Relaxed structures: Fm-3m LiCl(100) on P212121 GeF2(100)

6 cells of LiCl(100) on 2 of GeF2(100), with [001] along [010]; the film is strained by +4.3% and +0.1% in the plane and −1.2% along its normal. The learned potential PET-MAD placed the film on the substrate, for up to three pairs of terminations. DFT then relaxed up to 6 Å on each side of the interface, with the rest of the substrate held and the rest of the film rigid, and the same atoms of each slab alone.

The interface (48 Cl, 72 F, 36 Ge and 48 Li atoms), relaxed in r2SCAN+rVV10:
204
Lattice="5.0903 0 0 0 15.9039 0 0 0 53.76" pbc="T T F"
Ge 2.649 5.119 6.741
Ge 2.649 13.071 6.741
F 1.273 6.227 7.37
F 1.273 14.178 7.37
F 4.541 0.213 7.762
F 2.059 3.742 7.755
F 4.541 8.165 7.762
F 2.059 11.694 7.755
F 3.81 5.65 8.194
F 3.81 13.602 8.194
Ge 0.02 6.976 8.933
Ge 0.02 14.928 8.933
Ge 0.031 2.851 8.95
Ge 0.031 10.803 8.95
F 1.28 1.584 9.636
F 1.28 9.536 9.636
F 3.044 7.572 10.084
F 3.044 15.523 10.084
F 0.544 4.048 10.237
F 0.544 12 10.237
F 3.83 2.12 10.403
F 3.83 10.072 10.403
Ge 2.552 0.966 11.209
Ge 2.552 8.918 11.209
Ge 2.557 4.947 11.382
Ge 2.557 12.899 11.382
F 1.353 6.185 12.096
F 1.353 14.137 12.096
F 4.635 0.231 12.352
F 4.635 8.183 12.352
F 2.073 3.723 12.687
F 2.073 11.675 12.687
F 3.895 5.687 12.821
F 3.895 13.639 12.821
Ge 0.04 2.977 13.587
Ge 5.051 6.953 13.636
Ge 0.04 10.929 13.587
Ge 5.051 14.905 13.636
F 1.195 1.711 14.402
F 1.195 9.663 14.402
F 3.017 7.699 14.536
F 3.017 15.651 14.536
F 0.472 4.229 14.892
F 0.472 12.181 14.892
F 3.74 2.265 15.026
F 3.74 10.217 15.026
Ge 2.585 0.999 15.841
Ge 2.506 4.975 15.792
Ge 2.585 8.951 15.841
Ge 2.506 12.927 15.792
F 1.35 6.241 16.607
F 1.35 14.193 16.607
F 4.619 0.253 16.741
F 4.619 8.205 16.741
F 2.073 3.723 17.097
F 2.073 11.675 17.097
F 3.895 5.687 17.231
F 3.895 13.639 17.231
Ge 0.04 2.977 17.997
Ge 5.051 6.953 18.046
Ge 0.04 10.929 17.997
Ge 5.051 14.905 18.046
F 1.195 1.711 18.812
F 1.195 9.663 18.812
F 3.017 7.699 18.946
F 3.017 15.651 18.946
F 0.472 4.229 19.302
F 0.472 12.181 19.302
F 3.74 2.265 19.436
F 3.74 10.217 19.436
Ge 2.506 4.975 20.202
Ge 2.506 12.927 20.202
Ge 2.585 0.999 20.251
Ge 2.585 8.951 20.251
F 1.35 6.241 21.017
F 1.35 14.193 21.017
F 4.618 8.134 21.138
F 4.643 0.298 21.256
F 2.056 3.754 21.521
F 2.068 11.685 21.48
F 3.896 5.653 21.669
F 3.885 13.7 21.677
Ge 5.07 10.896 22.409
Ge 5.039 6.917 22.457
Ge 0.016 14.889 22.473
Ge 0.202 2.946 22.795
F 1.097 9.65 23.162
F 2.965 7.657 23.284
F 1.467 1.77 23.356
F 3.16 15.648 23.623
F 0.492 12.158 23.687
F 3.654 10.187 23.895
F 0.778 4.174 24.207
F 4.106 2.112 24.344
Ge 2.494 12.619 24.535
Ge 2.601 8.813 24.664
Ge 2.88 0.864 25.027
F 1.427 14.135 25.299
F 4.426 8.178 25.391
Ge 2.04 4.62 25.695
F 0.997 6.203 25.939
F 1.982 11.606 25.889
F 4.552 15.846 25.942
F 4.055 13.308 26.078
Ge 0.244 14.363 26.81
F 1 3.761 26.891
Ge 0.152 7.684 27.026
F 3.804 6.599 27.348
Li 0.925 3.595 28.826
Cl 3.503 3.577 29.132
Cl 0.937 1.02 29.204
Li 3.506 6.05 29.175
Cl 3.488 9.234 29.172
Cl 0.921 11.811 29.24
Cl 1.033 6.166 29.269
Cl 3.438 14.38 29.257
Li 3.482 1.102 29.419
Li 1.009 9.405 29.413
Li 3.467 11.746 29.36
Li 0.982 14.414 29.497
Li 3.501 3.713 31.708
Li 0.97 6.249 31.744
Cl 3.521 6.369 31.728
Li 3.507 8.964 31.717
Cl 3.492 1.064 31.807
Li 0.948 1.175 31.759
Cl 0.956 3.688 31.781
Cl 0.956 9.049 31.761
Li 0.938 11.726 31.789
Cl 3.485 11.72 31.797
Cl 0.938 14.344 31.843
Li 3.491 14.343 31.809
Cl 0.954 1.073 34.295
Li 3.499 1.073 34.295
Li 0.954 3.723 34.295
Cl 3.499 3.723 34.295
Cl 0.954 6.374 34.295
Li 3.499 6.374 34.295
Li 0.954 9.025 34.295
Cl 3.499 9.025 34.295
Cl 0.954 11.675 34.295
Li 3.499 11.675 34.295
Li 0.954 14.326 34.295
Cl 3.499 14.326 34.295
Li 0.954 1.073 36.806
Cl 3.499 1.073 36.806
Cl 0.954 3.723 36.806
Li 3.499 3.723 36.806
Li 0.954 6.374 36.806
Cl 3.499 6.374 36.806
Cl 0.954 9.025 36.806
Li 3.499 9.025 36.806
Li 0.954 11.675 36.806
Cl 3.499 11.675 36.806
Cl 0.954 14.326 36.806
Li 3.499 14.326 36.806
Cl 0.954 1.073 39.318
Li 3.499 1.073 39.318
Li 0.954 3.723 39.318
Cl 3.499 3.723 39.318
Cl 0.954 6.374 39.318
Li 3.499 6.374 39.318
Li 0.954 9.025 39.318
Cl 3.499 9.025 39.318
Cl 0.954 11.675 39.318
Li 3.499 11.675 39.318
Li 0.954 14.326 39.318
Cl 3.499 14.326 39.318
Li 0.954 1.073 41.829
Cl 3.499 1.073 41.829
Cl 0.954 3.723 41.829
Li 3.499 3.723 41.829
Li 0.954 6.374 41.829
Cl 3.499 6.374 41.829
Cl 0.954 9.025 41.829
Li 3.499 9.025 41.829
Li 0.954 11.675 41.829
Cl 3.499 11.675 41.829
Cl 0.954 14.326 41.829
Li 3.499 14.326 41.829
Cl 0.953 1.07 44.314
Cl 3.498 3.721 44.314
Cl 0.953 6.371 44.314
Cl 3.498 9.022 44.314
Cl 0.953 11.673 44.314
Cl 3.498 14.323 44.314
Li 3.508 1.082 44.378
Li 0.963 3.733 44.378
Li 3.508 6.384 44.378
Li 0.963 9.034 44.378
Li 3.508 11.685 44.378
Li 0.963 14.336 44.378
Li 0.956 1.079 46.719
Li 3.501 3.729 46.719
Li 0.956 6.38 46.719
Li 3.501 9.031 46.719
Li 0.956 11.681 46.719
Li 3.501 14.332 46.719
Cl 3.501 1.071 46.891
Cl 0.956 3.722 46.891
Cl 3.501 6.373 46.891
Cl 0.956 9.023 46.891
Cl 3.501 11.674 46.891
Cl 0.956 14.325 46.891

The strained slab of Fm-3m LiCl(100) alone (48 Cl and 48 Li atoms), relaxed in r2SCAN+rVV10:
96
Lattice="5.0903 0 0 0 15.9039 0 0 0 30.72" pbc="T T F"
Cl 0.977 1.05 6.532
Cl 3.505 3.708 6.532
Cl 0.961 6.364 6.532
Cl 3.519 9.01 6.528
Cl 0.966 11.656 6.529
Cl 3.517 14.312 6.532
Li 3.52 1.113 6.716
Li 0.962 3.786 6.715
Li 3.527 6.419 6.711
Li 0.979 9.079 6.701
Li 3.51 11.721 6.707
Li 0.971 14.4 6.715
Li 0.97 1.072 9.038
Li 3.517 3.736 9.037
Li 0.977 6.386 9.036
Li 3.51 9.045 9.028
Li 0.968 11.672 9.035
Li 3.51 14.34 9.035
Cl 3.516 1.062 9.11
Cl 0.966 3.711 9.106
Cl 3.51 6.361 9.106
Cl 0.972 9.012 9.105
Cl 3.516 11.659 9.108
Cl 0.969 14.318 9.108
Cl 0.969 1.065 11.596
Li 3.514 1.065 11.596
Li 0.969 3.716 11.596
Cl 3.514 3.716 11.596
Cl 0.969 6.366 11.596
Li 3.514 6.366 11.596
Li 0.969 9.017 11.596
Cl 3.514 9.017 11.596
Cl 0.969 11.668 11.596
Li 3.514 11.668 11.596
Li 0.969 14.318 11.596
Cl 3.514 14.318 11.596
Li 0.969 1.065 14.107
Cl 3.514 1.065 14.107
Cl 0.969 3.716 14.107
Li 3.514 3.716 14.107
Li 0.969 6.366 14.107
Cl 3.514 6.366 14.107
Cl 0.969 9.017 14.107
Li 3.514 9.017 14.107
Li 0.969 11.668 14.107
Cl 3.514 11.668 14.107
Cl 0.969 14.318 14.107
Li 3.514 14.318 14.107
Cl 0.969 1.065 16.619
Li 3.514 1.065 16.619
Li 0.969 3.716 16.619
Cl 3.514 3.716 16.619
Cl 0.969 6.366 16.619
Li 3.514 6.366 16.619
Li 0.969 9.017 16.619
Cl 3.514 9.017 16.619
Cl 0.969 11.668 16.619
Li 3.514 11.668 16.619
Li 0.969 14.318 16.619
Cl 3.514 14.318 16.619
Li 0.969 1.065 19.13
Cl 3.514 1.065 19.13
Cl 0.969 3.716 19.13
Li 3.514 3.716 19.13
Li 0.969 6.366 19.13
Cl 3.514 6.366 19.13
Cl 0.969 9.017 19.13
Li 3.514 9.017 19.13
Li 0.969 11.668 19.13
Cl 3.514 11.668 19.13
Cl 0.969 14.318 19.13
Li 3.514 14.318 19.13
Cl 0.968 1.062 21.615
Cl 3.513 3.713 21.615
Cl 0.968 6.364 21.615
Cl 3.513 9.014 21.615
Cl 0.968 11.665 21.615
Cl 3.513 14.316 21.615
Li 3.523 1.075 21.679
Li 0.978 3.725 21.679
Li 3.523 6.376 21.679
Li 0.978 9.027 21.679
Li 3.523 11.677 21.679
Li 0.978 14.328 21.679
Li 0.971 1.071 24.02
Li 3.516 3.722 24.02
Li 0.971 6.372 24.02
Li 3.516 9.023 24.02
Li 0.971 11.674 24.02
Li 3.516 14.324 24.02
Cl 3.516 1.064 24.192
Cl 0.971 3.714 24.192
Cl 3.516 6.365 24.192
Cl 0.971 9.016 24.192
Cl 3.516 11.666 24.192
Cl 0.971 14.317 24.192
